Relaxed structures from a DFT study of these cases:
- interstitial H in Ta2C (P-3m1)
- a neutral C vacancy in Ta2C (P-3m1)
- H trapped at a vacancy of C in Ta2C (P-3m1)
- a neutral Ta vacancy in Ta2C (P-3m1)
- H trapped at a vacancy of Ta in Ta2C (P-3m1)
- H migration by the interstitial mechanism in Ta2C (P-3m1)

They can include metastable forms, forms that only their symmetry keeps from distorting, and reference structures, such as a clean host or a free molecule. Many lattices were held, and may come from another functional. Learned potentials proposed many of the starting structures, and made any amorphous part.

A perfect crystal (Ta2C), loosely relaxed in PBEsol with the lattice free:
{"group": "P-3m1", "cell": {"a": 3.097, "c": 4.924}, "sites": [["C", "1a", 0, 0, 0], ["Ta", "2d", "1/3", "2/3", 0.253]]}

A perfect crystal (Ta2C), loosely relaxed in RPBE with the lattice free:
{"group": "P-3m1", "cell": {"a": 3.137, "c": 4.985}, "sites": [["C", "1a", 0, 0, 0], ["Ta", "2d", "1/3", "2/3", 0.2527]]}

A perfect crystal (Ta2C), loosely relaxed in r2SCAN+rVV10 with the lattice free:
{"group": "P-3m1", "cell": {"a": 3.108, "c": 4.939}, "sites": [["C", "1a", 0, 0, 0], ["Ta", "2d", "1/3", "2/3", 0.2539]]}

A perfect crystal (Ta2C), loosely relaxed in r2SCAN with the lattice free:
{"group": "P-3m1", "cell": {"a": 3.113, "c": 4.946}, "sites": [["C", "1a", 0, 0, 0], ["Ta", "2d", "1/3", "2/3", 0.2536]]}

A supercell (36 C, 1 H and 72 Ta atoms), relaxed in r2SCAN:
109
Lattice="9.3399 5.3924 -4.946 0 -10.7847 -4.946 -9.3399 5.3924 -4.946" pbc="T T T"
Ta -1.557 -0.899 -13.59
Ta 1.556 -0.943 -13.611
Ta -0.039 1.82 -13.611
H 1.557 0.898 -12.929
Ta -3.11 -1.795 -11.146
Ta 0.002 -1.796 -11.143
Ta 3.11 -1.796 -11.143
Ta -1.554 0.9 -11.143
Ta 1.556 0.899 -11.076
Ta 0 3.592 -11.143
C -4.655 -2.687 -9.907
C -1.554 -2.695 -9.892
C 1.556 -2.696 -9.889
C 4.667 -2.695 -9.892
C -3.112 0.002 -9.892
C -0.003 -0.002 -9.874
C 3.116 -0.002 -9.874
C -1.557 2.696 -9.889
C 1.556 2.7 -9.874
C 4.67 2.696 -9.889
C -0.001 5.39 -9.892
Ta -6.188 -3.573 -8.664
Ta -4.67 -6.292 -8.644
Ta -1.557 -6.291 -8.64
Ta 1.556 -6.291 -8.639
Ta 4.67 -6.292 -8.64
Ta -3.11 -3.596 -8.639
Ta 0 -3.596 -8.638
Ta 3.113 -3.596 -8.638
Ta 6.223 -3.596 -8.639
Ta -7.784 -0.898 -8.644
Ta -4.67 -0.895 -8.639
Ta -1.557 -0.899 -8.636
Ta 1.556 -0.904 -8.626
Ta 4.67 -0.899 -8.636
Ta 7.782 -0.895 -8.639
Ta -6.227 1.797 -8.64
Ta -3.115 1.798 -8.638
Ta -0.005 1.8 -8.626
Ta 3.118 1.8 -8.626
Ta 6.228 1.798 -8.638
Ta -4.67 4.493 -8.639
Ta -1.558 4.494 -8.638
Ta 1.556 4.494 -8.636
Ta 4.671 4.494 -8.638
Ta -3.114 7.19 -8.64
Ta -0.003 7.187 -8.639
Ta 3.116 7.187 -8.639
Ta -3.117 -7.188 -6.2
Ta -0.001 -7.185 -6.204
Ta 3.113 -7.185 -6.204
Ta -4.673 -4.492 -6.197
Ta -1.558 -4.491 -6.201
Ta 1.556 -4.491 -6.2
Ta 4.671 -4.491 -6.201
Ta -6.227 -1.8 -6.197
Ta -3.113 -1.797 -6.198
Ta -0.001 -1.798 -6.197
Ta 3.114 -1.798 -6.197
Ta 6.226 -1.797 -6.198
Ta -7.784 0.895 -6.2
Ta -4.669 0.896 -6.201
Ta -1.557 0.898 -6.197
Ta 1.556 0.899 -6.195
Ta 4.67 0.898 -6.197
Ta 7.782 0.896 -6.201
Ta -6.223 3.592 -6.204
Ta -3.111 3.594 -6.2
Ta 0 3.596 -6.196
Ta 3.113 3.595 -6.197
Ta 6.224 3.594 -6.2
Ta -4.666 6.289 -6.204
Ta -1.554 6.291 -6.201
Ta 1.556 6.291 -6.198
Ta 4.666 6.291 -6.201
C -1.573 -8.08 -4.961
C 1.556 -8.089 -4.952
C -7.784 2.678 -4.961
C -6.228 5.392 -4.952
C -3.115 -5.391 -4.946
C -0.002 -5.391 -4.949
C 3.115 -5.391 -4.949
C -1.557 -2.696 -4.945
C 1.556 -2.696 -4.946
C 4.67 -2.696 -4.945
C -6.226 -0.002 -4.946
C -3.114 0 -4.945
C -0.001 0 -4.944
C 3.114 0 -4.945
C 6.227 -0.001 -4.945
C -4.67 2.694 -4.949
C -1.557 2.696 -4.946
C 1.556 2.697 -4.945
C 4.669 2.696 -4.946
C 7.782 2.694 -4.949
C -3.112 5.393 -4.949
C 0 5.393 -4.945
C 3.113 5.393 -4.945
C 6.224 5.393 -4.949
Ta 0 -3.595 -3.694
Ta -1.557 -0.899 -3.693
Ta 1.557 -0.899 -3.694
Ta -3.114 1.798 -3.694
Ta 0 1.798 -3.693
Ta 3.113 1.797 -3.694
Ta -0.004 -1.8 -1.258
Ta -1.561 0.897 -1.258
Ta 1.556 0.899 -1.262
C 0 0 -0.006

A supercell (36 C, 1 H and 72 Ta atoms), relaxed in r2SCAN:
109
Lattice="9.3399 5.3924 -4.946 0 -10.7847 -4.946 -9.3399 5.3924 -4.946" pbc="T T T"
Ta -1.562 -0.896 -13.589
Ta 1.544 -0.899 -13.604
Ta -0.004 1.8 -13.589
H 3.102 0.009 -12.366
Ta -3.118 -1.792 -11.149
Ta -0.003 -1.793 -11.146
Ta 3.107 -1.8 -11.131
Ta -1.562 0.903 -11.146
Ta 1.546 0.906 -11.132
Ta -0.007 3.597 -11.146
C 3.108 -5.389 -9.893
C -4.673 -2.691 -9.9
C -1.562 -2.693 -9.894
C 1.549 -2.694 -9.889
C 4.667 -2.695 -9.889
C -3.119 0.004 -9.894
C -0.008 0.002 -9.889
C 3.108 0.004 -9.869
C 6.224 0.002 -9.888
C -1.563 2.7 -9.893
C 1.551 2.703 -9.889
C 4.664 2.703 -9.889
C -0.006 5.396 -9.894
Ta -4.671 -6.29 -8.655
Ta -6.233 -3.584 -8.658
Ta -1.563 -6.289 -8.643
Ta 1.55 -6.289 -8.641
Ta 4.665 -6.289 -8.641
Ta -3.121 -3.593 -8.643
Ta -0.007 -3.594 -8.64
Ta 3.108 -3.594 -8.638
Ta 6.222 -3.594 -8.64
Ta -7.788 -0.895 -8.643
Ta -4.677 -0.895 -8.643
Ta -1.565 -0.895 -8.64
Ta 1.548 -0.897 -8.635
Ta 4.667 -0.897 -8.635
Ta 7.78 -0.895 -8.64
Ta -6.232 1.801 -8.642
Ta -3.12 1.801 -8.641
Ta -0.008 1.802 -8.638
Ta 3.107 1.804 -8.635
Ta 6.223 1.802 -8.638
Ta -4.676 4.497 -8.642
Ta -1.563 4.498 -8.641
Ta 1.55 4.499 -8.64
Ta 4.665 4.499 -8.64
Ta -3.119 7.193 -8.642
Ta -0.007 7.194 -8.643
Ta 3.107 7.196 -8.643
Ta -3.121 -7.185 -6.199
Ta -0.007 -7.184 -6.203
Ta 3.108 -7.184 -6.205
Ta -4.67 -4.487 -6.185
Ta -1.563 -4.489 -6.2
Ta 1.551 -4.489 -6.202
Ta 4.665 -4.489 -6.201
Ta -6.232 -1.797 -6.2
Ta -3.118 -1.795 -6.2
Ta -0.006 -1.794 -6.2
Ta 3.107 -1.794 -6.2
Ta 6.221 -1.794 -6.2
Ta -7.79 0.9 -6.203
Ta -4.675 0.9 -6.203
Ta -1.562 0.902 -6.202
Ta 1.551 0.902 -6.2
Ta 4.664 0.902 -6.2
Ta 7.777 0.901 -6.202
Ta -6.232 3.595 -6.208
Ta -3.117 3.598 -6.204
Ta -0.005 3.598 -6.201
Ta 3.108 3.598 -6.2
Ta 6.22 3.598 -6.202
Ta -4.673 6.296 -6.208
Ta -1.56 6.295 -6.203
Ta 1.552 6.294 -6.2
Ta 4.663 6.294 -6.2
C 1.548 -8.083 -4.954
C 3.108 -5.388 -4.95
C -7.789 2.697 -4.954
C -4.676 2.697 -4.953
C 7.777 2.699 -4.95
C -6.233 5.397 -4.973
C -3.117 5.397 -4.953
C -1.562 -8.085 -4.948
C -0.006 -5.389 -4.948
C -1.562 -2.692 -4.947
C 1.551 -2.693 -4.948
C 4.664 -2.693 -4.948
C -6.232 0.004 -4.948
C -3.119 0.004 -4.948
C -0.006 0.004 -4.948
C 3.107 0.003 -4.948
C 6.221 0.003 -4.948
C -1.562 2.7 -4.95
C 1.551 2.7 -4.948
C 4.664 2.7 -4.948
C -0.006 5.396 -4.948
C 6.221 5.396 -4.948
Ta -0.005 -3.591 -3.695
Ta -1.562 -0.895 -3.695
Ta 1.551 -0.895 -3.696
Ta -3.119 1.802 -3.697
Ta -0.006 1.801 -3.696
Ta 3.107 1.801 -3.696
Ta -0.008 -1.795 -1.258
Ta -1.565 0.902 -1.257
Ta 1.548 0.904 -1.262
C -0.009 0.005 -0.008

A supercell (35 C and 72 Ta atoms), relaxed in r2SCAN:
107
Lattice="9.3399 5.3924 -4.946 0 -10.7847 -4.946 -9.3399 5.3924 -4.946" pbc="T T T"
Ta -1.577 -0.911 -13.561
Ta 1.571 -0.908 -13.564
Ta 0 1.82 -13.561
Ta -3.113 -1.797 -11.154
Ta 3.111 -1.797 -11.154
Ta -0.002 3.593 -11.154
Ta -0.002 -1.795 -11.142
Ta -1.555 0.897 -11.143
Ta 1.553 0.897 -11.142
C -4.67 -2.695 -9.887
C -1.559 -2.695 -9.891
C 1.556 -2.696 -9.891
C 4.667 -2.696 -9.887
C -3.114 -0.001 -9.891
C -0.001 0 -9.886
C 3.112 -0.001 -9.891
C -1.557 2.696 -9.891
C 1.554 2.696 -9.891
C -0.002 5.39 -9.887
Ta -4.671 -6.292 -8.64
Ta -1.56 -6.292 -8.638
Ta 1.556 -6.293 -8.638
Ta 4.667 -6.292 -8.64
Ta -6.246 -3.605 -8.646
Ta -3.118 -3.595 -8.636
Ta -0.001 -3.599 -8.635
Ta 3.115 -3.595 -8.637
Ta 6.244 -3.606 -8.646
Ta -7.784 -0.896 -8.64
Ta -4.673 -0.901 -8.636
Ta -1.56 -0.9 -8.635
Ta 1.557 -0.9 -8.636
Ta 4.67 -0.901 -8.637
Ta 7.782 -0.897 -8.64
Ta -6.23 1.797 -8.638
Ta -3.118 1.799 -8.635
Ta -0.001 1.799 -8.635
Ta 3.115 1.799 -8.635
Ta 6.227 1.797 -8.638
Ta -4.672 4.495 -8.638
Ta -1.557 4.496 -8.636
Ta 1.554 4.496 -8.636
Ta 4.669 4.496 -8.638
Ta -3.117 7.188 -8.64
Ta -0.002 7.21 -8.646
Ta 3.112 7.189 -8.641
Ta -3.115 -7.19 -6.198
Ta -0.001 -7.211 -6.193
Ta 3.114 -7.188 -6.198
Ta -4.671 -4.496 -6.201
Ta -1.557 -4.496 -6.202
Ta 1.554 -4.496 -6.203
Ta 4.669 -4.495 -6.201
Ta -6.23 -1.797 -6.201
Ta -3.118 -1.799 -6.204
Ta -0.002 -1.799 -6.204
Ta 3.115 -1.8 -6.204
Ta 6.227 -1.798 -6.201
Ta -7.785 0.896 -6.198
Ta -4.673 0.901 -6.202
Ta -1.56 0.9 -6.203
Ta 1.556 0.9 -6.203
Ta 4.67 0.901 -6.203
Ta 7.781 0.896 -6.198
Ta -6.247 3.606 -6.193
Ta -3.118 3.595 -6.202
Ta -0.002 3.599 -6.204
Ta 3.115 3.595 -6.203
Ta 6.243 3.605 -6.193
Ta -4.67 6.292 -6.198
Ta -1.559 6.292 -6.201
Ta 1.557 6.292 -6.201
Ta 4.668 6.291 -6.198
C -0.001 -5.39 -4.952
C -0.002 0 -4.953
C -4.671 2.695 -4.952
C 4.666 2.695 -4.952
C -1.556 -8.092 -4.946
C 1.554 -8.091 -4.946
C -3.116 -5.39 -4.946
C 3.113 -5.39 -4.946
C -4.671 -2.696 -4.946
C -1.557 -2.696 -4.948
C 1.554 -2.696 -4.948
C 4.668 -2.696 -4.946
C -6.227 -0.003 -4.946
C -3.115 0.001 -4.947
C 3.111 0.001 -4.948
C 6.223 -0.003 -4.946
C -7.787 2.699 -4.947
C -1.559 2.695 -4.948
C 1.555 2.695 -4.948
C 7.783 2.698 -4.946
C -6.232 5.393 -4.947
C -3.112 5.392 -4.946
C -0.002 5.392 -4.946
C 3.109 5.392 -4.947
C 6.229 5.392 -4.946
Ta -0.001 -3.593 -3.685
Ta -1.556 -0.897 -3.696
Ta 1.552 -0.897 -3.697
Ta -3.114 1.797 -3.685
Ta -0.002 1.795 -3.697
Ta 3.11 1.796 -3.685
Ta -0.002 -1.821 -1.278
Ta -1.574 0.907 -1.275
Ta 1.574 0.911 -1.278

A supercell (35 C, 1 H and 72 Ta atoms), relaxed in r2SCAN:
108
Lattice="9.3399 5.3924 -4.946 0 -10.7847 -4.946 -9.3399 5.3924 -4.946" pbc="T T T"
Ta -1.573 -0.907 -13.567
Ta 1.57 -0.907 -13.567
Ta -0.001 1.814 -13.567
Ta -3.112 -1.796 -11.159
Ta 3.11 -1.796 -11.159
Ta -0.001 3.592 -11.159
Ta -0.001 -1.797 -11.146
Ta -1.557 0.898 -11.146
Ta 1.555 0.898 -11.146
C -4.672 -2.696 -9.894
C -1.559 -2.696 -9.898
C 1.556 -2.696 -9.897
C 4.669 -2.697 -9.894
C -3.115 -0.001 -9.898
C -0.001 0 -9.892
C 3.113 -0.001 -9.897
C -1.558 2.697 -9.898
C 1.555 2.697 -9.898
C -0.001 5.393 -9.894
Ta -4.672 -6.292 -8.644
Ta -1.559 -6.292 -8.643
Ta 1.557 -6.292 -8.643
Ta 4.669 -6.293 -8.644
Ta -6.245 -3.605 -8.648
Ta -3.118 -3.596 -8.643
Ta -0.001 -3.599 -8.641
Ta 3.116 -3.596 -8.643
Ta 6.243 -3.605 -8.648
Ta -7.786 -0.899 -8.644
Ta -4.674 -0.902 -8.643
Ta -1.56 -0.9 -8.641
Ta 1.557 -0.9 -8.641
Ta 4.671 -0.902 -8.643
Ta 7.783 -0.899 -8.644
Ta -6.229 1.796 -8.643
Ta -3.118 1.799 -8.641
Ta -0.001 1.8 -8.641
Ta 3.115 1.799 -8.641
Ta 6.226 1.796 -8.644
Ta -4.671 4.495 -8.643
Ta -1.557 4.497 -8.643
Ta 1.554 4.497 -8.643
Ta 4.668 4.495 -8.644
Ta -3.115 7.191 -8.644
Ta -0.001 7.21 -8.648
Ta 3.113 7.191 -8.644
Ta -3.115 -7.192 -6.206
Ta -0.001 -7.21 -6.203
Ta 3.112 -7.192 -6.206
Ta -4.671 -4.496 -6.207
Ta -1.556 -4.497 -6.208
Ta 1.554 -4.497 -6.208
Ta 4.668 -4.495 -6.207
Ta -6.229 -1.796 -6.207
Ta -3.118 -1.799 -6.21
Ta -0.001 -1.8 -6.21
Ta 3.115 -1.799 -6.21
Ta 6.227 -1.796 -6.207
Ta -7.786 0.9 -6.206
Ta -4.673 0.902 -6.208
Ta -1.56 0.9 -6.21
Ta 1.557 0.9 -6.21
Ta 4.671 0.901 -6.208
Ta 7.784 0.899 -6.206
Ta -6.245 3.605 -6.203
Ta -3.118 3.595 -6.208
Ta -0.001 3.598 -6.21
Ta 3.116 3.595 -6.208
Ta 6.242 3.605 -6.203
Ta -4.672 6.292 -6.206
Ta -1.56 6.291 -6.207
Ta 1.557 6.291 -6.207
Ta 4.67 6.292 -6.206
C -1.556 -8.092 -4.952
C 1.554 -8.092 -4.952
C -3.114 -5.393 -4.952
C -0.001 -5.393 -4.957
C 3.112 -5.393 -4.952
C -4.671 -2.696 -4.952
C -1.558 -2.697 -4.953
C 1.555 -2.697 -4.953
C 4.669 -2.696 -4.953
C -6.228 0.001 -4.952
C -3.115 0 -4.953
C -0.001 0 -4.959
C 3.112 0 -4.953
C 6.226 0.001 -4.953
C -7.786 2.699 -4.952
C -4.671 2.696 -4.957
C -1.559 2.696 -4.953
C 1.556 2.696 -4.953
C 4.669 2.696 -4.957
C 7.784 2.699 -4.952
C -6.231 5.392 -4.952
C -3.115 5.392 -4.952
C -0.001 5.392 -4.953
C 3.113 5.392 -4.953
C 6.229 5.392 -4.952
Ta -0.001 -3.593 -3.692
Ta -1.557 -0.899 -3.705
Ta 1.555 -0.899 -3.705
Ta -3.112 1.796 -3.692
Ta -0.001 1.796 -3.705
Ta 3.11 1.796 -3.692
Ta -0.001 -1.811 -1.281
Ta -1.57 0.906 -1.282
Ta 1.568 0.906 -1.282
H -0.001 -0.004 -0.011

A supercell (36 C and 71 Ta atoms), relaxed in r2SCAN:
107
Lattice="9.3399 5.3924 -4.946 0 -10.7847 -4.946 -9.3399 5.3924 -4.946" pbc="T T T"
Ta -1.512 -0.908 -13.576
Ta -0.001 1.71 -13.576
Ta -3.127 -1.819 -11.132
Ta -0.009 -1.825 -11.13
Ta 3.098 -1.825 -11.13
Ta -1.558 0.864 -11.134
Ta 1.544 0.866 -11.13
Ta -0.02 3.564 -11.133
C -7.795 -2.749 -9.868
C -4.686 -2.729 -9.872
C -1.558 -2.719 -9.882
C 1.544 -2.73 -9.864
C 4.646 -2.719 -9.882
C 7.775 -2.73 -9.872
C -6.242 -0.038 -9.872
C -3.128 -0.031 -9.873
C -0.016 -0.027 -9.864
C 3.105 -0.027 -9.864
C 6.216 -0.031 -9.872
C -4.681 2.666 -9.874
C -1.569 2.67 -9.873
C 1.544 2.654 -9.882
C 4.657 2.67 -9.872
C -3.12 5.37 -9.872
C -0.011 5.369 -9.872
C 3.099 5.369 -9.872
C 1.544 8.013 -9.909
C -1.549 8.071 -9.867
Ta -4.738 -6.301 -8.63
Ta -1.577 -6.318 -8.617
Ta 1.544 -6.319 -8.62
Ta 4.665 -6.318 -8.617
Ta -6.25 -3.682 -8.63
Ta -3.122 -3.622 -8.618
Ta -0.011 -3.622 -8.622
Ta 3.1 -3.622 -8.622
Ta 6.211 -3.622 -8.618
Ta -7.795 -0.948 -8.627
Ta -4.684 -0.935 -8.617
Ta -1.567 -0.928 -8.622
Ta 1.544 -0.928 -8.611
Ta 4.655 -0.928 -8.622
Ta 7.773 -0.935 -8.617
Ta -6.24 1.767 -8.615
Ta -3.125 1.768 -8.621
Ta -0.011 1.766 -8.622
Ta 3.099 1.766 -8.622
Ta 6.213 1.768 -8.62
Ta -4.682 4.465 -8.615
Ta -1.564 4.47 -8.617
Ta 1.544 4.46 -8.618
Ta 4.652 4.47 -8.617
Ta -3.109 7.171 -8.627
Ta 0.033 7.199 -8.63
Ta 3.056 7.2 -8.63
Ta -3.124 -7.211 -6.186
Ta -0.004 -7.238 -6.18
Ta 3.093 -7.238 -6.18
Ta -4.693 -4.529 -6.187
Ta -1.567 -4.528 -6.178
Ta 1.544 -4.529 -6.178
Ta 4.656 -4.528 -6.178
Ta -6.231 -1.829 -6.186
Ta -3.13 -1.822 -6.178
Ta -0.016 -1.828 -6.182
Ta 3.103 -1.828 -6.181
Ta 6.218 -1.822 -6.178
Ta -7.796 0.839 -6.217
Ta -4.695 0.886 -6.18
Ta -1.575 0.873 -6.178
Ta 1.544 0.873 -6.182
Ta 4.663 0.873 -6.178
Ta 7.783 0.886 -6.18
Ta -3.147 3.568 -6.18
Ta -0.018 3.567 -6.179
Ta 3.106 3.567 -6.178
Ta 6.235 3.568 -6.18
Ta -4.656 6.278 -6.217
Ta -1.563 6.256 -6.186
Ta 1.544 6.274 -6.187
Ta 4.652 6.256 -6.186
Ta -6.285 3.592 -6.142
C -6.199 5.386 -4.963
C 9.288 5.386 -4.963
C -0.009 -5.43 -4.926
C -1.571 -2.726 -4.928
C 1.544 -2.728 -4.928
C -3.132 -0.022 -4.926
C -0.015 -0.028 -4.928
C 3.102 -0.028 -4.928
C -4.703 2.679 -4.921
C -1.579 2.669 -4.927
C 1.544 2.669 -4.929
C 4.666 2.669 -4.926
C -3.131 5.362 -4.926
C -0.015 5.362 -4.926
C 3.103 5.362 -4.926
C 6.22 5.362 -4.926
Ta -0.012 -3.625 -3.669
Ta -1.57 -0.927 -3.669
Ta 1.544 -0.928 -3.684
Ta -3.143 1.779 -3.681
Ta -0.014 1.769 -3.669
Ta 3.102 1.769 -3.669
Ta -1.596 0.885 -1.272
Ta 0.033 -1.801 -1.197
Ta 1.545 0.818 -1.196

A supercell (36 C, 1 H and 71 Ta atoms), relaxed in r2SCAN:
108
Lattice="9.3399 5.3924 -4.946 0 -10.7847 -4.946 -9.3399 5.3924 -4.946" pbc="T T T"
C -0.043 -0.025 -14.814
Ta 1.556 -0.847 -13.628
Ta 0.045 1.771 -13.628
Ta -1.584 -0.914 -13.547
Ta -0.001 -1.797 -11.152
Ta 3.113 -1.797 -11.152
Ta -1.557 0.898 -11.152
Ta 0 3.595 -11.152
Ta -3.128 -1.806 -11.138
Ta 1.556 0.899 -11.139
C -6.184 -5.417 -9.868
C -4.687 -2.706 -9.896
C -1.564 -2.697 -9.893
C 1.556 -2.698 -9.892
C 4.677 -2.697 -9.893
C -7.783 -2.647 -9.868
C -3.118 -0.006 -9.893
C -0.002 -0.001 -9.893
C 3.114 -0.001 -9.893
C -1.558 2.697 -9.892
C 1.556 2.698 -9.893
C 0.003 5.399 -9.893
Ta -6.272 -3.621 -8.682
Ta -4.643 -6.307 -8.601
Ta -1.552 -6.288 -8.637
Ta 1.557 -6.302 -8.633
Ta 4.665 -6.288 -8.636
Ta -3.133 -3.597 -8.639
Ta -0.005 -3.596 -8.639
Ta 3.118 -3.596 -8.639
Ta 6.246 -3.597 -8.639
Ta -7.783 -0.867 -8.601
Ta -4.681 -0.915 -8.639
Ta -1.56 -0.9 -8.64
Ta 1.556 -0.902 -8.64
Ta 4.672 -0.9 -8.64
Ta 7.794 -0.915 -8.639
Ta -6.222 1.8 -8.636
Ta -3.117 1.794 -8.639
Ta -0.003 1.799 -8.64
Ta 3.116 1.799 -8.64
Ta 6.229 1.793 -8.639
Ta -4.68 4.499 -8.633
Ta -1.555 4.498 -8.639
Ta 1.556 4.497 -8.64
Ta 4.668 4.498 -8.639
Ta -3.113 7.184 -8.636
Ta 0.008 7.208 -8.639
Ta 3.105 7.208 -8.639
Ta -3.099 -7.198 -6.192
Ta 0.039 -7.221 -6.185
Ta 3.074 -7.221 -6.185
Ta -4.67 -4.494 -6.206
Ta -1.553 -4.499 -6.203
Ta 1.556 -4.49 -6.2
Ta 4.666 -4.499 -6.203
Ta -6.227 -1.797 -6.206
Ta -3.112 -1.797 -6.198
Ta 0 -1.797 -6.198
Ta 3.113 -1.797 -6.198
Ta 6.225 -1.796 -6.198
Ta -7.783 0.915 -6.192
Ta -4.673 0.905 -6.203
Ta -1.557 0.899 -6.198
Ta 1.556 0.899 -6.214
Ta 4.669 0.899 -6.197
Ta 7.786 0.905 -6.203
Ta -6.234 3.645 -6.185
Ta -3.11 3.593 -6.2
Ta 0 3.594 -6.198
Ta 3.113 3.595 -6.197
Ta 6.223 3.593 -6.2
Ta -4.716 6.272 -6.185
Ta -1.563 6.291 -6.203
Ta 1.556 6.289 -6.198
Ta 4.676 6.29 -6.203
C -1.54 -8.098 -4.95
C -7.783 2.716 -4.95
C -3.109 -5.398 -4.947
C 0 -5.397 -4.947
C 3.112 -5.397 -4.947
C -4.669 -2.695 -4.946
C -1.556 -2.7 -4.947
C 1.556 -2.698 -4.947
C 4.669 -2.7 -4.947
C -6.23 0.007 -4.947
C -3.117 0.002 -4.947
C 0.002 0.001 -4.949
C 3.11 0.001 -4.949
C 6.229 0.003 -4.947
C -4.674 2.699 -4.947
C -1.558 2.697 -4.947
C 1.556 2.693 -4.949
C 4.671 2.697 -4.947
C 7.787 2.699 -4.947
C -3.118 5.394 -4.947
C -0.004 5.394 -4.947
C 3.117 5.394 -4.947
C 6.23 5.394 -4.947
Ta -0.005 -3.592 -3.69
Ta -1.547 -0.893 -3.686
Ta 1.556 -0.908 -3.688
Ta -3.114 1.792 -3.69
Ta -0.007 1.801 -3.689
Ta 3.121 1.802 -3.688
H 1.556 0.899 -2.778
Ta 0.007 -1.748 -1.239
Ta -1.511 0.88 -1.239

A supercell (36 C, 1 H and 71 Ta atoms), relaxed in r2SCAN:
108
Lattice="9.3399 5.3924 -4.946 0 -10.7847 -4.946 -9.3399 5.3924 -4.946" pbc="T T T"
C -0.043 -0.024 -14.795
Ta 1.557 -0.845 -13.622
Ta 0.047 1.772 -13.622
Ta -1.585 -0.915 -13.548
Ta -0.003 -1.798 -11.15
Ta 3.115 -1.799 -11.15
Ta -1.559 0.897 -11.15
Ta -0.001 3.598 -11.15
Ta -3.133 -1.808 -11.14
Ta 1.555 0.898 -11.135
C -3.102 -5.402 -9.88
C -4.688 -2.706 -9.895
C -1.564 -2.698 -9.893
C 1.557 -2.699 -9.891
C 4.679 -2.699 -9.893
C -6.229 0.015 -9.88
C -3.119 -0.005 -9.893
C -0.003 -0.001 -9.892
C 3.115 -0.002 -9.892
C -1.559 2.698 -9.891
C 1.555 2.699 -9.892
C 0.001 5.402 -9.893
C -6.177 -5.42 -9.846
C -7.782 -2.639 -9.846
Ta -6.266 -3.618 -8.664
Ta -4.64 -6.309 -8.6
Ta -1.551 -6.288 -8.635
Ta 1.557 -6.306 -8.633
Ta 4.663 -6.29 -8.634
Ta -3.128 -3.597 -8.637
Ta -0.003 -3.598 -8.639
Ta 3.119 -3.598 -8.641
Ta 6.246 -3.599 -8.639
Ta -7.784 -0.864 -8.6
Ta -4.679 -0.91 -8.637
Ta -1.561 -0.901 -8.642
Ta 1.556 -0.903 -8.64
Ta 4.674 -0.904 -8.643
Ta 7.794 -0.915 -8.638
Ta -6.221 1.801 -8.635
Ta -3.118 1.797 -8.639
Ta -0.005 1.799 -8.64
Ta 3.114 1.798 -8.64
Ta 6.229 1.793 -8.641
Ta -4.683 4.502 -8.633
Ta -1.557 4.501 -8.641
Ta 1.554 4.501 -8.643
Ta 4.667 4.498 -8.641
Ta -3.117 7.184 -8.634
Ta 0.006 7.21 -8.639
Ta 3.104 7.208 -8.638
Ta -3.095 -7.202 -6.192
Ta 0.041 -7.226 -6.184
Ta 3.071 -7.202 -6.172
Ta -4.67 -4.496 -6.204
Ta -1.554 -4.501 -6.203
Ta 1.555 -4.488 -6.198
Ta 4.666 -4.497 -6.202
Ta -6.229 -1.795 -6.204
Ta -3.114 -1.798 -6.199
Ta -0.003 -1.797 -6.2
Ta 3.111 -1.794 -6.2
Ta 6.226 -1.795 -6.199
Ta -7.785 0.921 -6.192
Ta -4.675 0.906 -6.203
Ta -1.558 0.897 -6.2
Ta 1.553 0.897 -6.213
Ta 4.669 0.897 -6.206
Ta 7.785 0.91 -6.202
Ta -6.238 3.649 -6.184
Ta -3.109 3.591 -6.198
Ta 0.002 3.592 -6.2
Ta 3.111 3.596 -6.206
Ta 6.226 3.595 -6.203
Ta -4.701 6.261 -6.172
Ta -1.562 6.29 -6.202
Ta 1.558 6.29 -6.199
Ta 4.68 6.288 -6.202
C -0.006 -0.003 -4.959
C 3.11 0.002 -4.961
C 1.556 2.693 -4.962
C 4.66 2.691 -4.957
C -1.538 -8.101 -4.948
C -3.109 -5.401 -4.947
C 0 -5.397 -4.946
C -4.67 -2.696 -4.946
C -1.559 -2.7 -4.948
C 1.553 -2.684 -4.941
C 4.668 -2.695 -4.947
C -6.232 0.009 -4.947
C -3.118 0 -4.948
C 6.227 0.003 -4.948
C -7.784 2.719 -4.949
C -4.674 2.699 -4.946
C -1.548 2.687 -4.941
C 7.787 2.701 -4.948
C 0 5.391 -4.947
C 3.116 5.392 -4.948
C 6.233 5.393 -4.948
Ta -0.013 -3.592 -3.686
Ta -1.549 -0.894 -3.686
Ta 1.547 -0.909 -3.697
Ta -3.118 1.785 -3.686
Ta -0.013 1.795 -3.696
Ta 3.116 1.799 -3.724
H 2.959 1.709 -1.862
Ta 0.017 -1.733 -1.244
Ta -1.493 0.882 -1.244
